Relaxed surfaces of MnLiNi2O4 (Cmmm)

Miller indices refer to the conventional cell with roughly a = 8.6 Å, b = 5.9 Å, c = 2.9 Å. A slab's termination, or an adsorbate's site, needn't be the most stable one. Unless it was free, the lattice is the bulk crystal's, which may come from another functional.

A (021) slab with OH added as an adsorbate (1 H, 4 Li, 4 Mn, 8 Ni and 17 O atoms, net moment 1 μB), relaxed in r2SCAN+U with the first 8 atoms held:
34
Lattice="5.9355 0 0 0.2133 5.9494 0 0 0 20.6882" pbc="T T F"
O 5.915 0.034 5.933
Mn 4.585 1.421 5.94
O 3.167 0.067 5.976
Ni 1.578 1.4 6.018
O 3.222 2.829 5.953
O 5.979 2.787 5.977
Ni 4.714 4.435 6.019
Li 1.685 4.451 6.017
O 1.605 1.418 8.037
Mn 3.155 2.906 8.049
O 4.697 4.404 8.038
Li 0.282 5.897 8.025
O 4.461 1.541 8.091
Ni 0.154 2.883 8.053
O 1.814 4.301 8.085
Ni 3.294 5.918 8.06
Ni 1.607 1.401 10.105
Li 4.615 1.4 10.134
O 0.166 2.88 10.112
O 3.068 3.007 10.102
Mn 1.737 4.395 10.122
Ni 4.724 4.414 10.111
O 3.304 5.91 10.111
O 0.404 5.787 10.204
O 1.52 1.284 12.131
Li 3.184 2.828 12.138
Ni 0.171 2.858 12.133
O 1.69 4.455 12.082
O 4.858 4.513 12.135
Ni 3.323 5.899 12.136
O 4.726 1.291 12.221
Mn 0.32 5.871 12.263
O 0.427 5.772 14.07
H 5.539 0.465 14.45

A (021) slab with O added as an adsorbate (4 Li, 4 Mn, 8 Ni and 17 O atoms), relaxed in r2SCAN+U with the first 8 atoms held:
33
Lattice="5.9355 0 0 0.2133 5.9494 0 0 0 20.6882" pbc="T T F"
O 5.915 0.034 5.933
Mn 4.585 1.421 5.94
O 3.167 0.067 5.976
Ni 1.578 1.4 6.018
O 3.222 2.829 5.953
O 5.979 2.787 5.977
Ni 4.714 4.435 6.019
Li 1.685 4.451 6.017
Mn 3.136 2.918 8.043
O 1.817 4.292 7.968
Li 0.267 5.895 8.045
O 1.636 1.472 8.06
O 4.456 1.545 8.132
Ni 0.163 2.915 8.05
O 4.651 4.378 8.058
Ni 3.257 5.904 8.055
Li 4.62 1.551 10.094
Mn 1.697 4.413 10.132
O 0.391 5.808 10.072
O 3.128 5.795 10.141
Ni 1.575 1.441 10.16
O 0.247 3.025 10.194
O 3.048 3.03 10.182
Ni 4.697 4.448 10.162
O 4.517 1.133 12.06
O 1.455 1.363 12.227
O 4.854 4.62 12.204
Ni 3.192 5.861 12.199
Li 3.083 2.94 12.261
Mn 0.31 5.91 12.257
Ni 0.247 3.081 12.377
O 1.679 4.545 12.373
O 4.658 2.135 13.106

A (021) slab with O added as an adsorbate (4 Li, 4 Mn, 8 Ni and 17 O atoms), relaxed in r2SCAN+U with the first 8 atoms held:
33
Lattice="5.9355 0 0 0.2133 5.9494 0 0 0 20.6882" pbc="T T F"
O 5.915 0.034 5.933
Mn 4.585 1.421 5.94
O 3.167 0.067 5.976
Ni 1.578 1.4 6.018
O 3.222 2.829 5.953
O 5.979 2.787 5.977
Ni 4.714 4.435 6.019
Li 1.685 4.451 6.017
O 1.598 1.417 8.029
Ni 0.166 2.901 8.033
Mn 3.157 2.901 8.047
O 4.701 4.409 8.028
Li 0.277 5.903 8.049
Ni 3.273 5.904 8.039
O 4.467 1.532 8.124
O 1.817 4.301 8.08
O 3.072 3.008 10.049
Ni 1.58 1.397 10.111
Li 4.612 1.402 10.138
O 0.336 3.055 10.088
Mn 1.724 4.405 10.118
Ni 4.727 4.44 10.118
O 3.118 5.746 10.091
O 0.415 5.771 10.077
O 1.722 4.417 11.956
O 1.519 1.34 12.103
O 4.669 1.358 12.092
O 4.796 4.519 12.112
Li 3.181 2.837 12.184
Ni 0.159 2.912 12.17
Ni 3.262 5.906 12.175
Mn 0.017 0.011 12.393
O 0.47 5.736 13.986

A (021) slab with O added as an adsorbate (4 Li, 4 Mn, 8 Ni and 17 O atoms, net moment 2 μB), relaxed in r2SCAN+U with the first 8 atoms held:
33
Lattice="5.9355 0 0 0.2133 5.9494 0 0 0 20.6882" pbc="T T F"
O 5.915 0.034 5.933
Mn 4.585 1.421 5.94
O 3.167 0.067 5.976
Ni 1.578 1.4 6.018
O 3.222 2.829 5.953
O 5.979 2.787 5.977
Ni 4.714 4.435 6.019
Li 1.685 4.451 6.017
O 1.611 1.428 8.04
O 4.687 4.398 8.041
Li 0.284 5.895 8.034
O 4.458 1.544 8.1
Ni 0.154 2.887 8.052
Mn 3.15 2.91 8.052
O 1.814 4.302 8.073
Ni 3.288 5.917 8.059
Ni 1.598 1.405 10.113
Li 4.609 1.406 10.131
O 0.173 2.899 10.112
O 3.057 3.019 10.121
Mn 1.73 4.403 10.13
Ni 4.72 4.424 10.116
O 3.285 5.903 10.115
O 0.405 5.785 10.194
O 1.508 1.289 12.143
Ni 0.162 2.863 12.135
O 1.669 4.472 12.12
O 4.849 4.522 12.144
Ni 3.32 5.913 12.143
O 4.716 1.305 12.18
Li 3.194 2.845 12.158
Mn 0.308 5.884 12.3
O 0.366 5.826 14.017

A (021) slab with O2H added as an adsorbate (1 H, 4 Li, 4 Mn, 8 Ni and 18 O atoms, net moment 1 μB), relaxed in r2SCAN+U with the first 8 atoms held:
35
Lattice="5.9355 0 0 0.2133 5.9494 0 0 0 20.6882" pbc="T T F"
O 5.915 0.034 5.933
Mn 4.585 1.421 5.94
O 3.167 0.067 5.976
Ni 1.578 1.4 6.018
O 3.222 2.829 5.953
O 5.979 2.787 5.977
Ni 4.714 4.435 6.019
Li 1.685 4.451 6.017
O 1.607 1.419 8.035
Ni 0.152 2.883 8.049
Mn 3.161 2.902 8.046
O 4.696 4.403 8.039
Li 0.272 5.903 8.028
O 4.463 1.535 8.086
O 1.816 4.303 8.082
Ni 3.296 5.917 8.063
Ni 1.611 1.403 10.091
Li 4.607 1.388 10.135
O 0.155 2.88 10.1
O 3.076 2.999 10.088
Mn 1.737 4.392 10.094
Ni 4.718 4.418 10.121
O 3.309 5.909 10.126
O 0.39 5.794 10.189
O 1.683 4.429 12.021
O 1.501 1.292 12.107
Li 3.217 2.824 12.104
Ni 0.16 2.856 12.118
O 4.729 1.284 12.228
O 4.874 4.526 12.17
Mn 0.342 5.875 12.228
Ni 3.288 5.884 12.192
O 0.627 5.766 14.076
O 2.041 5.774 14.353
H 1.929 0.715 14.719

A (021) slab with O2H added as an adsorbate (1 H, 4 Li, 4 Mn, 8 Ni and 18 O atoms, net moment 1 μB), relaxed in r2SCAN+U with the first 8 atoms held:
35
Lattice="5.9355 0 0 0.2133 5.9494 0 0 0 20.6882" pbc="T T F"
O 5.915 0.034 5.933
Mn 4.585 1.421 5.94
O 3.167 0.067 5.976
Ni 1.578 1.4 6.018
O 3.222 2.829 5.953
O 5.979 2.787 5.977
Ni 4.714 4.435 6.019
Li 1.685 4.451 6.017
O 1.602 1.425 8.03
Ni 0.16 2.902 8.029
Mn 3.161 2.901 8.039
O 4.692 4.408 8.032
Li 0.273 5.899 8.031
Ni 3.275 5.908 8.041
O 4.466 1.53 8.126
O 1.818 4.303 8.065
O 3.069 3.012 10.036
O 0.412 5.772 10.028
Ni 1.559 1.394 10.106
O 0.319 3.065 10.072
Mn 1.724 4.407 10.085
Ni 4.726 4.472 10.14
O 3.117 5.755 10.092
Li 4.594 1.385 10.158
O 1.744 4.353 11.9
O 1.415 1.354 12.123
O 4.59 1.432 12.118
Li 3.154 2.842 12.11
Ni 0.13 2.951 12.137
O 4.828 4.579 12.195
Ni 3.171 5.879 12.263
Mn 0.008 0.048 12.435
O 1.017 5.467 14.17
O 2.47 5.679 14.206
H 2.301 0.552 14.713

A (021) slab with O2H added as an adsorbate (1 H, 4 Li, 4 Mn, 8 Ni and 18 O atoms, net moment 1 μB), relaxed in r2SCAN+U with the first 8 atoms held:
35
Lattice="5.9355 0 0 0.2133 5.9494 0 0 0 20.6882" pbc="T T F"
O 5.915 0.034 5.933
Mn 4.585 1.421 5.94
O 3.167 0.067 5.976
Ni 1.578 1.4 6.018
O 3.222 2.829 5.953
O 5.979 2.787 5.977
Ni 4.714 4.435 6.019
Li 1.685 4.451 6.017
Ni 0.171 2.91 8.044
Mn 3.136 2.92 8.034
O 1.822 4.3 7.964
O 4.688 4.409 8.05
Li 0.293 5.889 8.013
O 1.6 1.426 8.058
O 4.453 1.547 8.125
Ni 3.257 5.901 8.053
Ni 1.591 1.416 10.148
Li 4.578 1.413 10.108
O 0.294 3.027 10.121
O 3.051 3.023 10.122
Ni 4.699 4.427 10.114
Mn 1.727 4.417 10.184
O 0.387 5.809 10.229
O 3.151 5.805 10.156
O 4.679 1.371 12.039
Li 3.237 2.813 12.134
O 4.82 4.519 12.118
O 1.461 1.299 12.207
Ni 0.176 2.902 12.175
O 1.59 4.531 12.333
Mn 0.23 5.908 12.271
Ni 3.31 5.933 12.273
O 5.596 0.041 14.115
O 4.164 0.068 14.329
H 4.248 5.142 14.724

A (021) slab with OH added as an adsorbate (1 H, 4 Li, 4 Mn, 8 Ni and 17 O atoms, net moment 1 μB), relaxed in r2SCAN+U with the first 8 atoms held:
34
Lattice="5.9355 0 0 0.2133 5.9494 0 0 0 20.6882" pbc="T T F"
O 5.915 0.034 5.933
Mn 4.585 1.421 5.94
O 3.167 0.067 5.976
Ni 1.578 1.4 6.018
O 3.222 2.829 5.953
O 5.979 2.787 5.977
Ni 4.714 4.435 6.019
Li 1.685 4.451 6.017
O 1.596 1.408 8.028
Ni 0.163 2.893 8.034
Mn 3.161 2.901 8.03
O 4.711 4.415 8.028
Li 0.26 5.921 8.045
Ni 3.281 5.904 8.043
O 4.468 1.528 8.125
O 1.822 4.302 8.092
O 3.075 3.008 10.001
O 0.439 5.757 10.014
Ni 1.605 1.396 10.107
O 0.35 3.056 10.068
Mn 1.74 4.396 10.101
Ni 4.724 4.423 10.122
O 3.134 5.729 10.104
Li 4.424 1.476 10.227
O 1.636 4.458 11.982
O 1.478 1.321 12.111
Ni 0.152 2.877 12.111
O 4.904 4.531 12.15
O 4.725 1.354 12.157
Mn 0.291 5.924 12.2
Ni 3.267 5.752 12.3
Li 3.099 1.961 13.236
O 2.902 0.335 14.157
H 3.726 5.845 14.75

A (021) slab with O added as an adsorbate (4 Li, 4 Mn, 8 Ni and 17 O atoms, net moment 2 μB), relaxed in r2SCAN+U with the first 8 atoms held:
33
Lattice="5.9355 0 0 0.2133 5.9494 0 0 0 20.6882" pbc="T T F"
O 5.915 0.034 5.933
Mn 4.585 1.421 5.94
O 3.167 0.067 5.976
Ni 1.578 1.4 6.018
O 3.222 2.829 5.953
O 5.979 2.787 5.977
Ni 4.714 4.435 6.019
Li 1.685 4.451 6.017
O 1.627 1.437 8.036
Ni 0.151 2.887 8.05
Mn 3.153 2.906 8.048
O 4.67 4.391 8.038
Li 0.279 5.906 8.037
O 4.454 1.533 8.101
O 1.829 4.306 8.057
Ni 3.289 5.916 8.063
O 0.413 5.781 10.03
Ni 1.584 1.41 10.104
Li 4.575 1.435 10.136
O 0.162 2.903 10.108
O 3.051 3.025 10.12
Mn 1.721 4.41 10.1
Ni 4.713 4.431 10.114
O 3.284 5.918 10.219
Ni 0.141 2.89 12.131
O 1.638 4.481 12.102
O 1.485 1.304 12.15
O 4.681 1.333 12.174
Li 3.167 2.842 12.185
O 4.833 4.549 12.159
Mn 0.28 5.904 12.207
Ni 3.289 5.934 12.198
O 3.011 0.005 13.957

A (021) slab with O added as an adsorbate (4 Li, 4 Mn, 8 Ni and 17 O atoms, net moment 2 μB), relaxed in r2SCAN+U with the first 8 atoms held:
33
Lattice="5.9355 0 0 0.2133 5.9494 0 0 0 20.6882" pbc="T T F"
O 5.915 0.034 5.933
Mn 4.585 1.421 5.94
O 3.167 0.067 5.976
Ni 1.578 1.4 6.018
O 3.222 2.829 5.953
O 5.979 2.787 5.977
Ni 4.714 4.435 6.019
Li 1.685 4.451 6.017
O 1.63 1.441 8.039
Ni 0.152 2.887 8.047
O 4.667 4.389 8.04
Li 0.276 5.904 8.042
O 4.455 1.533 8.099
Mn 3.153 2.906 8.055
O 1.831 4.306 8.064
Ni 3.289 5.918 8.064
O 0.407 5.783 10.036
Ni 1.592 1.405 10.112
Li 4.598 1.43 10.139
O 0.16 2.899 10.096
O 3.047 3.022 10.131
Mn 1.712 4.408 10.106
Ni 4.711 4.428 10.114
O 3.279 5.906 10.21
Ni 0.161 2.879 12.12
O 1.528 4.389 12.099
Ni 3.094 0.007 12.215
O 1.524 1.258 12.166
O 4.766 1.39 12.175
Li 3.204 2.912 12.217
O 4.768 4.576 12.163
Mn 0.277 5.895 12.23
O 3.257 5.883 13.998

A (021) slab with O added as an adsorbate (4 Li, 4 Mn, 8 Ni and 17 O atoms, net moment 2 μB), relaxed in r2SCAN+U with the first 8 atoms held:
33
Lattice="5.9355 0 0 0.2133 5.9494 0 0 0 20.6882" pbc="T T F"
O 5.915 0.034 5.933
Mn 4.585 1.421 5.94
O 3.167 0.067 5.976
Ni 1.578 1.4 6.018
O 3.222 2.829 5.953
O 5.979 2.787 5.977
Ni 4.714 4.435 6.019
Li 1.685 4.451 6.017
O 1.628 1.45 8.038
Ni 0.163 2.902 8.042
O 4.668 4.382 8.039
Li 0.268 5.913 8.048
O 4.462 1.536 8.135
Mn 3.158 2.904 8.059
O 1.827 4.296 8.076
Ni 3.272 5.905 8.051
O 0.413 5.78 10.021
Ni 1.591 1.404 10.124
O 3.056 3.024 10.133
O 0.313 3.051 10.086
Mn 1.722 4.415 10.128
Ni 4.707 4.445 10.139
O 3.134 5.771 10.114
Li 4.526 1.4 10.182
O 1.624 4.456 12.029
O 1.464 1.345 12.134
O 4.7 1.372 12.155
Ni 0.143 2.902 12.151
O 4.854 4.544 12.152
Mn 0.277 5.93 12.25
Li 3.159 2.83 12.257
Ni 3.284 5.929 12.389
O 2.97 5.766 14.175

A (021) slab with O2H added as an adsorbate (1 H, 4 Li, 4 Mn, 8 Ni and 18 O atoms, net moment 1 μB), relaxed in r2SCAN+U with the first 8 atoms held:
35
Lattice="5.9355 0 0 0.2133 5.9494 0 0 0 20.6882" pbc="T T F"
O 5.915 0.034 5.933
Mn 4.585 1.421 5.94
O 3.167 0.067 5.976
Ni 1.578 1.4 6.018
O 3.222 2.829 5.953
O 5.979 2.787 5.977
Ni 4.714 4.435 6.019
Li 1.685 4.451 6.017
O 1.614 1.434 8.033
Ni 0.162 2.897 8.036
O 4.685 4.394 8.03
Li 0.26 5.925 8.046
Ni 3.275 5.906 8.041
O 4.465 1.531 8.136
Mn 3.161 2.898 8.051
O 1.824 4.297 8.087
O 0.42 5.772 10.012
Ni 1.595 1.4 10.127
O 3.067 3.016 10.074
O 0.337 3.058 10.074
Mn 1.73 4.41 10.099
Ni 4.712 4.442 10.128
O 3.123 5.754 10.088
Li 4.464 1.433 10.217
O 1.636 4.44 11.952
O 1.459 1.313 12.143
Ni 0.153 2.877 12.133
O 4.864 4.522 12.138
O 4.701 1.345 12.19
Mn 0.282 5.913 12.242
Ni 3.268 5.898 12.385
Li 3.2 3.073 12.593
O 2.823 5.486 14.205
O 2.959 4.025 14.337
H 3.527 3.972 15.113

A (021) slab with O2H added as an adsorbate (1 H, 4 Li, 4 Mn, 8 Ni and 18 O atoms, net moment 1 μB), relaxed in r2SCAN+U with the first 8 atoms held:
35
Lattice="5.9355 0 0 0.2133 5.9494 0 0 0 20.6882" pbc="T T F"
O 5.915 0.034 5.933
Mn 4.585 1.421 5.94
O 3.167 0.067 5.976
Ni 1.578 1.4 6.018
O 3.222 2.829 5.953
O 5.979 2.787 5.977
Ni 4.714 4.435 6.019
Li 1.685 4.451 6.017
O 1.632 1.451 8.038
Ni 0.168 2.9 8.039
O 4.663 4.375 8.028
Li 0.276 5.916 8.041
Ni 3.268 5.904 8.046
O 4.465 1.531 8.137
Mn 3.156 2.897 8.07
O 1.825 4.298 8.112
O 0.417 5.777 10.001
Li 4.545 1.383 10.143
O 3.049 3.019 10.125
O 0.347 3.064 10.076
Mn 1.721 4.423 10.134
Ni 4.711 4.444 10.108
O 3.106 5.755 10.102
Ni 1.586 1.396 10.154
O 4.691 1.406 12.047
O 1.628 4.467 12.015
Ni 0.153 2.89 12.127
O 4.828 4.495 12.074
O 1.441 1.299 12.188
Li 3.298 2.919 12.232
Mn 0.223 5.924 12.309
Ni 3.11 0.001 12.366
O 3.657 5.905 14.251
O 5.122 5.768 14.409
H 5.052 0.479 15.095

A (021) slab with O2H added as an adsorbate (1 H, 4 Li, 4 Mn, 8 Ni and 18 O atoms, net moment 1 μB), relaxed in r2SCAN+U with the first 8 atoms held:
35
Lattice="5.9355 0 0 0.2133 5.9494 0 0 0 20.6882" pbc="T T F"
O 5.915 0.034 5.933
Mn 4.585 1.421 5.94
O 3.167 0.067 5.976
Ni 1.578 1.4 6.018
O 3.222 2.829 5.953
O 5.979 2.787 5.977
Ni 4.714 4.435 6.019
Li 1.685 4.451 6.017
O 1.608 1.425 8.028
Ni 0.165 2.9 8.035
Mn 3.16 2.9 8.045
O 4.692 4.4 8.028
Li 0.264 5.912 8.043
Ni 3.275 5.902 8.042
O 4.466 1.529 8.129
O 1.825 4.3 8.098
O 3.068 3.007 10.046
O 0.428 5.759 10.01
Ni 1.592 1.397 10.106
O 0.344 3.062 10.072
Mn 1.738 4.403 10.119
Ni 4.709 4.429 10.132
O 3.124 5.74 10.098
Li 4.469 1.444 10.168
O 1.636 4.461 12
O 1.462 1.324 12.108
O 4.707 1.368 12.08
Ni 0.141 2.887 12.117
O 4.868 4.531 12.142
Mn 0.265 5.927 12.209
Ni 3.279 5.885 12.337
Li 3.164 2.499 12.741
O 3.11 0.141 14.24
O 3.115 1.593 14.498
H 2.446 1.648 15.187

A (021) slab with O2H added as an adsorbate (1 H, 4 Li, 4 Mn, 8 Ni and 18 O atoms, net moment 1 μB), relaxed in r2SCAN+U with the first 8 atoms held:
35
Lattice="5.9355 0 0 0.2133 5.9494 0 0 0 20.6882" pbc="T T F"
O 5.915 0.034 5.933
Mn 4.585 1.421 5.94
O 3.167 0.067 5.976
Ni 1.578 1.4 6.018
O 3.222 2.829 5.953
O 5.979 2.787 5.977
Ni 4.714 4.435 6.019
Li 1.685 4.451 6.017
O 1.61 1.427 8.027
Ni 0.166 2.902 8.033
Mn 3.162 2.9 8.049
O 4.691 4.399 8.03
Li 0.258 5.916 8.044
Ni 3.276 5.902 8.044
O 4.468 1.529 8.131
O 1.828 4.299 8.097
O 0.425 5.76 10.01
Ni 1.592 1.398 10.099
O 3.068 3.009 10.054
O 0.341 3.064 10.07
Mn 1.736 4.404 10.118
Ni 4.71 4.431 10.137
O 3.125 5.74 10.101
Li 4.478 1.456 10.179
O 1.639 4.462 11.997
O 1.458 1.33 12.086
O 4.709 1.365 12.105
Ni 0.146 2.891 12.119
O 4.873 4.539 12.154
Mn 0.276 5.928 12.214
Ni 3.285 5.893 12.326
Li 3.126 2.501 12.73
O 2.954 0.139 14.222
O 2.875 1.593 14.47
H 3.399 1.65 15.273

A (021) slab with O2H added as an adsorbate (1 H, 4 Li, 4 Mn, 8 Ni and 18 O atoms, net moment 1 μB), relaxed in r2SCAN+U with the first 8 atoms held:
35
Lattice="5.9355 0 0 0.2133 5.9494 0 0 0 20.6882" pbc="T T F"
O 5.915 0.034 5.933
Mn 4.585 1.421 5.94
O 3.167 0.067 5.976
Ni 1.578 1.4 6.018
O 3.222 2.829 5.953
O 5.979 2.787 5.977
Ni 4.714 4.435 6.019
Li 1.685 4.451 6.017
O 4.465 1.537 8.048
O 1.765 1.576 8.002
Mn 3.154 2.909 8.032
O 1.817 4.302 8.013
O 4.537 4.256 8.004
Ni 0.149 2.883 8.066
Li 0.257 5.912 8.057
Ni 3.296 5.921 8.079
O 3.077 2.996 9.886
O 0.401 5.775 9.957
O 0.14 2.866 10.062
Mn 1.711 4.414 10.078
O 3.306 5.917 10.085
Ni 1.585 1.379 10.157
Ni 4.71 4.43 10.184
Li 4.584 1.404 10.266
O 1.617 4.364 11.967
O 1.475 1.278 12.139
Ni 0.151 2.833 12.119
O 4.841 4.499 12.196
Ni 3.108 0.087 12.309
O 4.775 1.29 12.304
Mn 0.325 5.85 12.357
Li 3.176 3.676 13.024
O 2.966 5.32 14.118
O 1.527 5.443 14.414
H 1.331 0.187 15.085

A (021) slab with O2H added as an adsorbate (1 H, 4 Li, 4 Mn, 8 Ni and 18 O atoms, net moment 1 μB), relaxed in r2SCAN+U with the first 8 atoms held:
35
Lattice="5.9355 0 0 0.2133 5.9494 0 0 0 20.6882" pbc="T T F"
O 5.915 0.034 5.933
Mn 4.585 1.421 5.94
O 3.167 0.067 5.976
Ni 1.578 1.4 6.018
O 3.222 2.829 5.953
O 5.979 2.787 5.977
Ni 4.714 4.435 6.019
Li 1.685 4.451 6.017
O 1.628 1.451 8.03
Ni 0.158 2.899 8.039
O 4.667 4.381 8.036
Li 0.273 5.882 8.039
Ni 3.276 5.905 8.044
O 4.46 1.536 8.14
Mn 3.16 2.902 8.068
O 1.821 4.301 8.098
O 0.404 5.778 10
Ni 1.585 1.398 10.108
O 3.058 3.025 10.122
O 0.327 3.069 10.076
Mn 1.722 4.416 10.113
O 3.117 5.748 10.093
Li 4.581 1.324 10.179
Ni 4.708 4.444 10.16
O 1.64 4.44 11.964
O 1.457 1.351 12.09
O 4.68 1.373 12.148
Ni 0.135 2.9 12.134
Li 3.146 2.713 12.219
O 4.864 4.555 12.186
Mn 0.28 5.943 12.334
Ni 3.22 5.869 12.383
O 1.347 5.821 14.343
O 2.822 5.81 14.257
H 1.197 5.087 14.952

A (021) slab with O2H added as an adsorbate (1 H, 4 Li, 4 Mn, 8 Ni and 18 O atoms, net moment 1 μB), relaxed in r2SCAN+U with the first 8 atoms held:
35
Lattice="5.9355 0 0 0.2133 5.9494 0 0 0 20.6882" pbc="T T F"
O 5.915 0.034 5.933
Mn 4.585 1.421 5.94
O 3.167 0.067 5.976
Ni 1.578 1.4 6.018
O 3.222 2.829 5.953
O 5.979 2.787 5.977
Ni 4.714 4.435 6.019
Li 1.685 4.451 6.017
O 1.593 1.41 8.029
Ni 0.16 2.894 8.031
Mn 3.162 2.9 8.032
O 4.708 4.416 8.03
Li 0.261 5.916 8.046
Ni 3.281 5.909 8.042
O 4.47 1.529 8.123
O 1.821 4.301 8.083
O 3.078 3.007 10.003
O 0.428 5.749 10.026
Ni 1.587 1.39 10.111
O 0.335 3.046 10.067
Mn 1.738 4.395 10.085
Ni 4.716 4.435 10.131
O 3.132 5.752 10.095
Li 4.482 1.463 10.224
O 1.653 4.396 11.935
O 1.46 1.298 12.127
Ni 0.158 2.853 12.113
O 4.743 1.313 12.214
O 4.854 4.503 12.175
Ni 3.084 0.072 12.315
Mn 0.31 5.878 12.296
Li 3.221 3.633 12.955
O 2.962 5.273 14.104
O 1.518 5.397 14.379
H 1.315 0.108 15.082

A (021) slab (4 Li, 4 Mn, 8 Ni and 16 O atoms), relaxed in r2SCAN+U with the first 8 atoms held:
32
Lattice="5.9355 0 0 0.2133 5.9494 0 0 0 20.6882" pbc="T T F"
O 5.915 0.034 5.933
Mn 4.585 1.421 5.94
O 3.167 0.067 5.976
Ni 1.578 1.4 6.018
O 3.222 2.829 5.953
O 5.979 2.787 5.977
Ni 4.714 4.435 6.019
Li 1.685 4.451 6.017
Mn 3.142 2.917 8.048
O 1.821 4.295 8.006
Li 0.278 5.901 8.044
O 1.629 1.458 8.055
O 4.455 1.547 8.127
Ni 0.158 2.904 8.052
O 4.657 4.381 8.055
Ni 3.269 5.911 8.057
Ni 1.581 1.424 10.138
O 0.222 2.98 10.145
Ni 4.7 4.439 10.143
O 0.398 5.793 10.079
O 3.204 5.859 10.146
Li 4.572 1.441 10.152
O 3.039 3.039 10.176
Mn 1.712 4.421 10.153
O 1.474 1.323 12.22
Ni 0.148 2.909 12.185
Li 3.185 2.884 12.18
O 4.806 4.548 12.219
Ni 3.271 5.934 12.185
O 4.66 1.356 12.252
O 1.627 4.516 12.281
Mn 0.269 5.916 12.263
